Relaxed structures from a DFT study of Cl substituting for Ni at the metastable form of the coincidence interface of Si-terminated NiSi2(111) with N-terminated TiN(111)

They can include metastable forms and reference structures, such as a clean host or a free molecule. Learned potentials proposed many of the starting structures, and made any amorphous part.

A periodic cell (ClN48Ni35Si72Ti36), relaxed in r2SCAN with the first 45 atoms held:
192
Lattice="9.52 3.2978 0 -7.616 6.5957 0 -0.0978 -0.2688 24.8727" pbc="T T T"
Ti 0.23 1.734 19.207
Ti 2.212 3.739 19.192
Ti -0.53 4.455 19.18
Ti 3.134 1.023 19.334
Ti -2.58 2.3 19.33
Ti -3.425 4.989 19.309
Ti -6.394 5.539 19.324
Ti 4.136 5.991 19.331
Ti 1.374 6.605 19.339
Ti 7.956 2.834 19.395
Ti 5.018 3.283 19.395
Ti -1.523 7.114 19.366
N 4.733 1.567 20.428
N 1.815 2.122 20.371
N -0.968 2.896 20.363
N 6.617 3.94 20.432
N 1.079 4.915 20.362
N 0.097 7.712 20.428
N 0.018 0.171 20.532
N 3.673 4.339 20.528
N -1.768 5.422 20.497
N -3.869 3.402 20.581
N -4.79 5.954 20.581
N 2.978 7.175 20.591
Si -5.063 4.414 21.464
Si 0.92 1.249 21.676
Si -1.271 4.122 21.666
Si 2.285 4.577 21.665
Si 6.45 4.294 22.107
Si 0.495 7.688 22.103
Si -3.096 7.839 22.106
Ni -3.22 3.271 22.644
Ni -4.995 6.576 22.648
Ni 2.54 6.683 22.647
Ni 0.652 3.313 22.863
Ni 8.339 3.252 22.881
Ni 4.474 3.402 22.885
Ni -1.339 6.583 22.905
Si -1.232 2.18 23.397
Si 2.574 2.246 23.407
Si 0.606 5.511 23.41
Si 6.363 2.216 23.459
Si -3.17 5.428 23.485
Si 4.391 5.565 23.486
Si 2.633 8.836 23.491
Si -3.102 3.593 0.072
Si -4.94 6.881 0.069
Si 2.657 6.945 0.075
Si 0.741 3.619 0.195
Si 8.417 3.613 0.206
Si 4.515 3.658 0.214
Si -1.185 6.867 0.226
Ni -1.201 2.521 0.91
Ni 2.645 2.467 0.923
Ni 6.455 2.525 0.909
Ni 0.778 5.851 0.931
Ni -3.09 5.772 0.967
Ni 4.529 5.854 0.977
Ni 2.701 9.115 0.971
Si 0.724 1.425 1.687
Si -1.149 4.715 1.656
Si 2.643 4.698 1.672
Si 6.436 4.73 1.693
Si -3.065 7.997 1.673
Si 0.764 8.041 1.687
Si -4.97 4.719 1.754
Si -1.189 2.541 3.233
Si 2.624 2.519 3.24
Si 6.444 2.555 3.239
Si 0.751 5.855 3.246
Si -3.092 5.831 3.261
Si 4.535 5.857 3.274
Si 2.661 9.133 3.268
Ni 0.697 1.44 4.022
Ni -1.162 4.75 3.962
Ni 2.64 4.711 3.992
Ni 6.438 4.748 4.027
Ni -3.075 8.046 3.99
Ni 0.74 8.069 4.01
Ni -4.974 4.747 4.09
Si -1.168 6.954 4.735
Si 0.722 3.646 4.772
Si 4.544 3.64 4.793
Si -3.057 3.653 4.8
Si 8.324 3.657 4.85
Si 2.629 6.921 4.772
Si -4.984 6.966 4.788
Si 2.634 4.733 6.344
Si -1.166 4.792 6.292
Si -3.08 8.083 6.324
Si 0.746 8.075 6.341
Si 0.699 1.472 6.373
Si -4.98 4.77 6.393
Si 6.431 4.784 6.374
Ni 2.63 6.915 7.043
Ni -1.167 6.985 6.997
Ni -3.047 3.713 7.1
Ni 0.695 3.681 7.059
Ni 4.546 3.653 7.094
Ni -4.991 7.007 7.079
Ni 8.294 3.687 7.212
Si -3.059 5.928 7.837
Si 2.637 9.121 7.803
Si 2.613 2.632 7.915
Si 4.549 5.85 7.879
Si 0.706 5.869 7.896
Si 6.417 2.555 8.007
Si -1.154 2.674 7.968
Si 2.659 6.779 9.436
Si -1.223 7.029 9.367
Si -2.948 3.795 9.469
Si 0.749 3.755 9.514
Si 8.477 3.958 9.477
Si -4.956 7.166 9.464
Si 5.016 3.543 9.727
Ni -6.766 5.755 10.023
Ni 4.732 5.819 10.126
Ni 0.597 5.909 10.141
Ni -3.111 6.068 10.083
Ni 0.858 1.582 10.225
Ni 2.865 2.931 10.154
Ni -1.243 2.726 10.366
Si -4.865 4.755 10.529
Cl 0.55 8.892 10.777
Si 4.441 1.554 11.191
Si 6.544 4.663 11.288
Si -1.379 5.087 11.271
Si 2.334 3.782 12.168
Si 4.252 6.077 12.227
Si 1.139 6.505 12.182
Si 0.267 1.729 12.272
Si -6.25 5.62 12.258
N 4.721 1.633 12.932
N 2.826 7.175 12.856
N 6.643 3.953 12.965
N -1.783 5.38 13
N 0.165 0.086 13.086
N 1.809 2.324 13.118
N 3.717 4.536 13.069
N 1.161 4.943 13.063
N -0.85 2.666 13.231
N -3.96 3.277 13.243
N -4.882 6.017 13.237
N 0.158 7.561 13.174
Ti 6.373 2.15 14.086
Ti -3.163 6.578 14.116
Ti -2.247 3.799 14.17
Ti -1.369 1.061 14.316
Ti 3.571 2.693 14.329
Ti 5.431 4.865 14.339
Ti -0.37 6.013 14.343
Ti 0.602 3.351 14.439
Ti 1.54 8.304 14.425
Ti 1.648 0.626 14.479
Ti -5.033 4.434 14.499
Ti 2.555 5.494 14.529
N -2.555 2.189 15.548
N 5.103 3.248 15.53
N -3.46 4.941 15.533
N -1.584 7.148 15.471
N 3.253 1.086 15.556
N 0.304 1.666 15.595
N 7.905 2.747 15.555
N 2.263 3.84 15.587
N -0.666 4.405 15.559
N -6.354 5.524 15.626
N 4.139 6.04 15.639
N 1.279 6.633 15.602
Ti -1.927 5.486 16.749
Ti 0.018 0.008 16.833
Ti 4.782 1.623 16.791
Ti 1.948 2.225 16.806
Ti -0.965 2.75 16.776
Ti -3.823 3.268 16.818
Ti 6.659 3.823 16.817
Ti 3.824 4.414 16.837
Ti 0.969 4.979 16.818
Ti -4.73 6.057 16.817
Ti 0.029 7.718 16.82
Ti 2.872 7.191 16.882
N 1.585 0.557 18.038
N 0.634 3.305 17.971
N -2.225 3.879 18.02
N 2.57 5.501 18.044
N -0.291 6.097 18.035
N -1.326 1.116 18.05
N 6.354 2.2 18.118
N 3.54 2.696 18.052
N -5.057 4.412 18.081
N 5.4 4.925 18.085
N -3.131 6.601 18.067
N 1.576 8.285 18.094

A periodic cell (N48Ni36Si72Ti36), relaxed in r2SCAN with the first 45 atoms held:
192
Lattice="9.52 3.2978 0 -7.616 6.5957 0 -0.0978 -0.2688 24.8727" pbc="T T T"
Ti 0.23 1.734 19.207
Ti 2.212 3.739 19.192
Ti -0.53 4.455 19.18
Ti 3.134 1.023 19.334
Ti -2.58 2.3 19.33
Ti -3.425 4.989 19.309
Ti -6.394 5.539 19.324
Ti 4.136 5.991 19.331
Ti 1.374 6.605 19.339
Ti 7.956 2.834 19.395
Ti 5.018 3.283 19.395
Ti -1.523 7.114 19.366
N 4.733 1.567 20.428
N 1.815 2.122 20.371
N -0.968 2.896 20.363
N 6.617 3.94 20.432
N 1.079 4.915 20.362
N 0.097 7.712 20.428
N 0.018 0.171 20.532
N 3.673 4.339 20.528
N -1.768 5.422 20.497
N -3.869 3.402 20.581
N -4.79 5.954 20.581
N 2.978 7.175 20.591
Si -5.063 4.414 21.464
Si 0.92 1.249 21.676
Si -1.271 4.122 21.666
Si 2.285 4.577 21.665
Si 6.45 4.294 22.107
Si 0.495 7.688 22.103
Si -3.096 7.839 22.106
Ni -3.22 3.271 22.644
Ni -4.995 6.576 22.648
Ni 2.54 6.683 22.647
Ni 0.652 3.313 22.863
Ni 8.339 3.252 22.881
Ni 4.474 3.402 22.885
Ni -1.339 6.583 22.905
Si -1.232 2.18 23.397
Si 2.574 2.246 23.407
Si 0.606 5.511 23.41
Si 6.363 2.216 23.459
Si -3.17 5.428 23.485
Si 4.391 5.565 23.486
Si 2.633 8.836 23.491
Si -3.081 3.584 0.073
Si -4.917 6.87 0.073
Si 2.675 6.939 0.077
Si 0.771 3.608 0.196
Si 8.444 3.604 0.21
Si 4.546 3.651 0.214
Si -1.159 6.856 0.227
Ni -1.171 2.516 0.912
Ni 2.685 2.457 0.916
Ni 6.485 2.513 0.914
Ni 0.803 5.838 0.933
Ni -3.06 5.758 0.972
Ni 4.549 5.846 0.979
Ni 2.727 9.103 0.984
Si 0.763 1.42 1.678
Si -1.117 4.705 1.671
Si 2.669 4.683 1.675
Si 6.465 4.721 1.684
Si -3.032 7.982 1.678
Si 0.793 8.024 1.695
Si -4.936 4.706 1.765
Si -1.131 2.524 3.236
Si 2.691 2.5 3.235
Si 6.499 2.531 3.247
Si -3.035 5.804 3.27
Si 0.797 5.835 3.252
Si 4.581 5.837 3.278
Si 2.715 9.114 3.285
Ni 0.774 1.434 4.002
Ni -1.103 4.725 3.985
Ni 2.682 4.685 3.994
Ni 6.492 4.733 4.006
Ni -3.014 8.014 3.995
Ni 0.792 8.042 4.027
Ni -4.913 4.722 4.105
Si -2.992 3.624 4.819
Si 0.777 3.617 4.808
Si 4.604 3.619 4.777
Si 8.397 3.648 4.806
Si -4.927 6.944 4.802
Si -1.11 6.922 4.764
Si 2.687 6.893 4.781
Si -1.087 4.739 6.335
Si 2.694 4.693 6.345
Si -2.997 8.046 6.331
Si 0.787 1.448 6.367
Si -4.901 4.736 6.413
Si 6.526 4.748 6.356
Si 0.806 8.039 6.365
Ni -1.097 6.935 7.039
Ni -2.954 3.647 7.124
Ni 0.771 3.629 7.116
Ni 4.636 3.632 7.065
Ni 8.409 3.66 7.108
Ni 2.704 6.867 7.052
Ni -4.904 6.979 7.093
Si 2.701 9.088 7.809
Si 6.533 2.534 7.898
Si 2.721 2.606 7.938
Si 0.775 5.83 7.916
Si 4.632 5.816 7.888
Si -2.992 5.885 7.862
Si -1.064 2.516 8.085
Si 2.674 6.805 9.445
Si 4.7 3.677 9.521
Si -2.903 3.756 9.477
Si -1.162 6.99 9.457
Si -4.926 7.165 9.507
Si 8.416 3.638 9.593
Si 0.752 3.707 9.571
Ni -6.745 5.708 10.009
Ni 6.524 2.523 10.12
Ni 4.77 5.828 10.137
Ni -3.094 6.018 10.085
Ni 0.764 1.472 10.208
Ni 2.787 2.812 10.191
Ni 0.661 5.908 10.159
Ni -1.236 2.692 10.423
Si -4.839 4.741 10.518
Si 4.628 1.596 11.172
Si 6.584 4.464 11.303
Si -1.375 5.047 11.269
Si 2.315 3.789 12.165
Si -6.323 5.63 12.225
Si 4.262 6.051 12.227
Si 1.154 6.564 12.173
Si 0.227 1.731 12.257
N 2.828 7.174 12.87
N 4.713 1.633 12.96
N 6.645 3.941 13.042
N -1.788 5.374 12.994
N 0.12 0.094 13.079
N 1.785 2.328 13.105
N 3.708 4.528 13.062
N 1.15 4.966 13.056
N 0.15 7.596 13.144
N -0.868 2.672 13.241
N -3.966 3.265 13.25
N -4.918 6.008 13.201
Ti 6.372 2.139 14.102
Ti -3.187 6.572 14.095
Ti -2.259 3.801 14.17
Ti -1.364 1.07 14.341
Ti 3.563 2.689 14.32
Ti -0.374 6.02 14.319
Ti 0.594 3.362 14.432
Ti 5.419 4.866 14.361
Ti 1.537 8.308 14.428
Ti 1.637 0.626 14.456
Ti -5.053 4.436 14.475
Ti 2.544 5.503 14.522
N 3.241 1.084 15.544
N 5.093 3.248 15.537
N -3.473 4.945 15.522
N -1.593 7.146 15.465
N 0.302 1.671 15.593
N -2.563 2.193 15.557
N 7.896 2.748 15.563
N 2.255 3.844 15.581
N -0.672 4.412 15.552
N -6.361 5.529 15.621
N 4.129 6.044 15.638
N 1.268 6.636 15.596
Ti -1.931 5.493 16.74
Ti 0.01 0.01 16.833
Ti 4.772 1.624 16.782
Ti 1.938 2.224 16.8
Ti -0.97 2.755 16.782
Ti -3.831 3.275 16.818
Ti 6.651 3.826 16.827
Ti 3.814 4.415 16.838
Ti 0.962 4.983 16.814
Ti -4.738 6.058 16.806
Ti 0.025 7.719 16.821
Ti 2.867 7.191 16.877
N 1.584 0.557 18.035
N 3.535 2.696 18.049
N 0.633 3.308 17.969
N -2.229 3.882 18.018
N 2.566 5.503 18.044
N -0.296 6.097 18.034
N -1.327 1.119 18.052
N 6.349 2.199 18.117
N -5.063 4.416 18.079
N 5.394 4.928 18.086
N -3.137 6.6 18.063
N 1.574 8.284 18.093

A slab (ClN48Ni35Si72Ti36), relaxed in r2SCAN with the first 45 atoms held:
192
Lattice="9.52 3.2978 0 -7.616 6.5957 0 0 0 37.06" pbc="T T F"
Ti 0.23 1.734 12.432
Ti 2.212 3.739 12.417
Ti -0.53 4.455 12.404
Ti -3.425 4.989 12.533
Ti -6.394 5.539 12.548
Ti -2.58 2.3 12.554
Ti 7.956 2.834 12.62
Ti 5.018 3.283 12.619
Ti 4.136 5.991 12.556
Ti 1.374 6.605 12.563
Ti -1.523 7.114 12.591
Ti -4.482 7.619 12.559
N 1.815 2.122 13.595
N -0.968 2.896 13.588
N 1.079 4.915 13.586
N 6.617 3.94 13.657
N -1.768 5.422 13.721
N 0.097 7.712 13.653
N -2.883 8.163 13.653
N 0.018 0.171 13.757
N -3.869 3.402 13.806
N 3.673 4.339 13.753
N -4.79 5.954 13.805
N 2.978 7.175 13.816
Si -5.063 4.414 14.689
Si 0.92 1.249 14.901
Si -1.271 4.122 14.89
Si 2.285 4.577 14.89
Si 6.45 4.294 15.331
Si 0.495 7.688 15.328
Si -3.096 7.839 15.33
Ni -3.22 3.271 15.869
Ni -4.995 6.576 15.873
Ni 2.54 6.683 15.871
Ni 0.652 3.313 16.087
Ni 8.339 3.252 16.106
Ni 4.474 3.402 16.109
Ni -1.339 6.583 16.13
Si -1.232 2.18 16.622
Si 2.574 2.246 16.631
Si 0.606 5.511 16.635
Si 6.363 2.216 16.683
Si -3.17 5.428 16.709
Si 4.391 5.565 16.71
Si 2.633 8.836 16.715
N 0.004 0.007 6.516
N 4.776 1.659 6.526
N 1.918 2.204 6.501
N -0.951 2.757 6.5
N -3.806 3.308 6.519
N 6.666 3.854 6.528
N 3.822 4.407 6.516
N 0.964 4.966 6.5
N -1.897 5.514 6.512
N -4.75 6.053 6.518
N 2.866 7.162 6.52
N 0.007 7.715 6.527
Ti 1.592 0.561 7.323
Ti -1.262 1.108 7.331
Ti 3.501 2.761 7.33
Ti 0.643 3.31 7.298
Ti -2.212 3.861 7.318
Ti -5.069 4.409 7.335
Ti 5.408 4.957 7.342
Ti 2.549 5.506 7.323
Ti -0.311 6.059 7.326
Ti -3.167 6.612 7.338
Ti 1.592 8.252 7.343
Ti 6.355 2.21 7.362
N 0.315 1.654 8.839
N 2.24 3.852 8.839
N -0.624 4.42 8.835
N -2.549 2.211 8.867
N 7.933 2.769 8.886
N 5.084 3.298 8.886
N -3.481 4.96 8.879
N -6.343 5.509 8.884
N 4.133 6.053 8.883
N 1.289 6.622 8.867
N -1.567 7.162 8.881
N -4.426 7.69 8.865
Ti 0.004 0.01 10.014
Ti 1.914 2.192 9.978
Ti -0.96 2.765 9.973
Ti -3.813 3.312 10.035
Ti 3.82 4.407 10.013
Ti 0.976 4.97 9.973
Ti -1.896 5.513 9.998
Ti -4.751 6.046 10.036
Ti 2.873 7.166 10.043
Ti 6.653 3.863 10.066
Ti 0.024 7.722 10.062
Ti -2.845 8.239 10.06
N 1.581 0.55 11.249
N 0.642 3.308 11.178
N -2.216 3.877 11.239
N 2.562 5.499 11.249
N 6.355 2.213 11.346
N 3.509 2.708 11.268
N -5.07 4.407 11.298
N 8.212 4.426 11.269
N 5.385 4.946 11.3
N -0.269 6.093 11.259
N -3.146 6.6 11.29
N 1.592 8.277 11.301
Si -3.192 3.298 18.174
Si -5.034 6.578 18.181
Si 2.562 6.645 18.178
Si 0.658 3.31 18.301
Si 8.321 3.318 18.314
Si 4.43 3.361 18.315
Si -1.276 6.561 18.33
Ni -1.291 2.229 19.031
Ni 2.574 2.164 19.033
Ni 6.361 2.218 19.018
Ni 0.685 5.538 19.037
Ni -3.183 5.464 19.076
Ni 4.437 5.553 19.082
Ni 2.59 8.804 19.086
Si 0.645 1.121 19.786
Si -1.242 4.418 19.794
Si 2.555 4.395 19.787
Si 6.345 4.423 19.802
Si -3.148 7.678 19.809
Si 0.658 7.72 19.815
Si -5.066 4.414 19.866
Si -1.258 2.223 21.359
Si 2.578 2.186 21.359
Si 6.356 2.217 21.361
Si -3.174 5.487 21.38
Si 0.668 5.524 21.362
Si 4.459 5.535 21.386
Si 2.558 8.797 21.39
Ni 0.655 1.114 22.114
Ni -1.239 4.432 22.129
Ni 2.57 4.389 22.113
Ni 6.362 4.423 22.144
Ni -3.138 7.676 22.15
Ni -5.078 4.419 22.209
Ni 0.624 7.714 22.165
Si -3.15 3.336 22.916
Si 0.652 3.31 22.88
Si 4.47 3.287 22.901
Si 8.272 3.323 22.904
Si 2.533 6.596 22.915
Si -5.06 6.621 22.953
Si -1.255 6.601 22.995
Si 0.668 1.109 24.46
Si -5.076 4.435 24.518
Si -1.253 4.439 24.483
Si 2.57 4.387 24.453
Si 6.371 4.431 24.476
Si -3.144 7.681 24.498
Si 0.618 7.707 24.509
Ni 0.663 3.299 25.164
Ni 4.488 3.278 25.198
Ni 8.288 3.335 25.21
Ni -3.162 3.363 25.216
Ni 2.499 6.584 25.211
Ni -5.065 6.632 25.288
Ni -1.273 6.594 25.383
Si 4.459 5.501 25.889
Si -1.297 2.262 26.005
Si 2.565 8.785 26.024
Si 2.576 2.234 26.051
Si 6.405 2.235 26.069
Si 0.643 5.47 26.107
Si -3.212 5.583 26.246
Si 0.603 3.2 27.436
Si 8.408 3.412 27.498
Si 4.579 3.304 27.59
Si 2.552 6.548 27.572
Si -3.215 3.64 27.701
Si -1.263 6.576 27.791
Si -5.058 6.713 27.775
Ni 4.51 5.501 28.064
Ni -1.466 2.406 28.277
Ni 2.646 2.385 28.339
Ni 2.637 8.684 28.292
Ni 6.539 2.273 28.367
Ni 0.718 5.365 28.428
Ni 0.563 1.162 28.748
Si -3.109 7.769 29.032
Si 0.747 7.581 29.097
Si -1.29 4.507 29.215
Si 6.286 4.501 29.238
Si 4.447 7.548 29.162
Si 2.768 4.531 29.275
Si 0.763 3.173 29.878
Si 8.416 3.314 29.95
Si 4.515 5.535 30.56
Cl -2.04 5.062 31.084

A slab (ClN48Ni35Si72Ti36), relaxed in r2SCAN with the first 45 atoms held:
192
Lattice="9.52 3.2978 0 -7.616 6.5957 0 0 0 37.06" pbc="T T F"
Ti 0.23 1.734 12.432
Ti 2.212 3.739 12.417
Ti -0.53 4.455 12.404
Ti -3.425 4.989 12.533
Ti -6.394 5.539 12.548
Ti -2.58 2.3 12.554
Ti 7.956 2.834 12.62
Ti 5.018 3.283 12.619
Ti 4.136 5.991 12.556
Ti 1.374 6.605 12.563
Ti -1.523 7.114 12.591
Ti -4.482 7.619 12.559
N 1.815 2.122 13.595
N -0.968 2.896 13.588
N 1.079 4.915 13.586
N 6.617 3.94 13.657
N -1.768 5.422 13.721
N 0.097 7.712 13.653
N -2.883 8.163 13.653
N 0.018 0.171 13.757
N -3.869 3.402 13.806
N 3.673 4.339 13.753
N -4.79 5.954 13.805
N 2.978 7.175 13.816
Si -5.063 4.414 14.689
Si 0.92 1.249 14.901
Si -1.271 4.122 14.89
Si 2.285 4.577 14.89
Si 6.45 4.294 15.331
Si 0.495 7.688 15.328
Si -3.096 7.839 15.33
Ni -3.22 3.271 15.869
Ni -4.995 6.576 15.873
Ni 2.54 6.683 15.871
Ni 0.652 3.313 16.087
Ni 8.339 3.252 16.106
Ni 4.474 3.402 16.109
Ni -1.339 6.583 16.13
Si -1.232 2.18 16.622
Si 2.574 2.246 16.631
Si 0.606 5.511 16.635
Si 6.363 2.216 16.683
Si -3.17 5.428 16.709
Si 4.391 5.565 16.71
Si 2.633 8.836 16.715
N 0.004 0.007 6.516
N 4.776 1.659 6.526
N 1.918 2.204 6.501
N -0.951 2.757 6.5
N -3.806 3.308 6.519
N 6.666 3.854 6.528
N 3.822 4.407 6.516
N 0.964 4.966 6.5
N -1.897 5.514 6.512
N -4.75 6.053 6.518
N 2.866 7.162 6.52
N 0.007 7.715 6.527
Ti 1.592 0.561 7.322
Ti -1.262 1.108 7.331
Ti 3.501 2.761 7.33
Ti 0.643 3.31 7.298
Ti -2.212 3.861 7.318
Ti -5.069 4.409 7.335
Ti 5.408 4.957 7.342
Ti 2.549 5.506 7.322
Ti -0.311 6.06 7.326
Ti -3.167 6.612 7.337
Ti 1.592 8.252 7.342
Ti 6.355 2.21 7.362
N 0.315 1.654 8.839
N 2.24 3.852 8.838
N -0.625 4.42 8.835
N -2.549 2.211 8.867
N 7.933 2.769 8.886
N 5.084 3.298 8.885
N -3.481 4.96 8.879
N -6.343 5.509 8.883
N 4.133 6.053 8.883
N 1.289 6.622 8.866
N -1.567 7.162 8.881
N -4.426 7.69 8.865
Ti 0.004 0.01 10.014
Ti 1.914 2.192 9.978
Ti -0.96 2.765 9.973
Ti -3.813 3.312 10.035
Ti 3.82 4.407 10.012
Ti 0.976 4.97 9.973
Ti -1.896 5.513 9.998
Ti -4.751 6.046 10.036
Ti 2.873 7.166 10.043
Ti 6.653 3.863 10.066
Ti 0.024 7.722 10.061
Ti -2.845 8.24 10.06
N 1.58 0.55 11.249
N 0.642 3.308 11.178
N -2.215 3.877 11.239
N 2.562 5.499 11.249
N 6.355 2.213 11.345
N 3.509 2.708 11.268
N -5.07 4.408 11.297
N 8.212 4.427 11.269
N 5.385 4.945 11.3
N -0.269 6.092 11.258
N -3.146 6.6 11.29
N 1.591 8.277 11.301
Si -3.192 3.3 18.175
Si -5.035 6.578 18.178
Si 2.563 6.645 18.177
Si 0.658 3.312 18.302
Si 8.322 3.318 18.314
Si 4.428 3.359 18.316
Si -1.281 6.564 18.33
Ni -1.291 2.231 19.03
Ni 2.572 2.158 19.036
Ni 6.362 2.221 19.018
Ni 0.682 5.546 19.032
Ni -3.188 5.469 19.082
Ni 4.439 5.554 19.08
Ni 2.595 8.802 19.085
Si 0.64 1.117 19.787
Si -1.244 4.422 19.788
Si 2.552 4.396 19.771
Si 6.346 4.424 19.803
Si -3.144 7.683 19.815
Si 0.66 7.727 19.814
Si -5.066 4.412 19.872
Si -1.266 2.224 21.359
Si 2.577 2.176 21.363
Si 6.364 2.224 21.363
Si -3.176 5.495 21.388
Si 0.665 5.535 21.356
Si 4.456 5.53 21.384
Si 2.565 8.799 21.391
Ni 0.637 1.109 22.115
Ni -1.241 4.442 22.114
Ni 2.559 4.382 22.08
Ni 6.359 4.423 22.144
Ni -5.075 4.41 22.222
Ni -3.119 7.687 22.164
Ni 0.637 7.733 22.163
Si -3.136 3.33 22.918
Si 0.646 3.314 22.862
Si 4.46 3.304 22.902
Si 8.257 3.331 22.942
Si -5.06 6.63 22.925
Si 2.527 6.578 22.901
Si -1.23 6.608 22.991
Si 2.557 4.385 24.424
Si 0.647 1.101 24.464
Si -5.077 4.429 24.532
Si -1.254 4.434 24.469
Si 6.367 4.433 24.491
Si -3.11 7.697 24.521
Si 0.629 7.737 24.513
Ni 0.647 3.294 25.131
Ni -3.139 3.347 25.213
Ni 4.473 3.304 25.198
Ni 2.491 6.55 25.183
Ni -5.048 6.66 25.231
Ni 8.258 3.362 25.28
Ni -1.21 6.594 25.364
Si 4.452 5.533 25.92
Si 2.558 8.784 25.912
Si 2.561 2.25 26.032
Si 6.372 2.24 26.08
Si -1.267 2.251 26.069
Si -3.173 5.551 26.087
Si 0.631 5.472 26.218
Si 0.625 3.332 27.393
Si 4.489 3.411 27.581
Si -3.176 3.455 27.623
Si 2.306 6.45 27.695
Si -5.138 6.782 27.693
Si 8.376 3.419 27.77
Si -1.175 6.616 27.842
Ni 4.435 5.644 28.109
Ni 2.641 8.611 28.091
Ni 2.572 2.469 28.317
Ni 6.396 2.319 28.35
Ni -1.308 2.44 28.368
Ni -3.246 5.644 28.352
Ni 0.659 1.011 28.901
Si -3.191 7.858 29.037
Si 6.298 4.569 29.143
Si 0.705 7.849 29.178
Si -5.016 4.429 29.343
Si -1.347 4.574 29.297
Si 2.706 4.599 29.324
Si 0.737 3.089 29.821
Si 2.554 9.092 30.342
Si 4.562 5.576 30.55
Cl -1.665 4.989 31.326
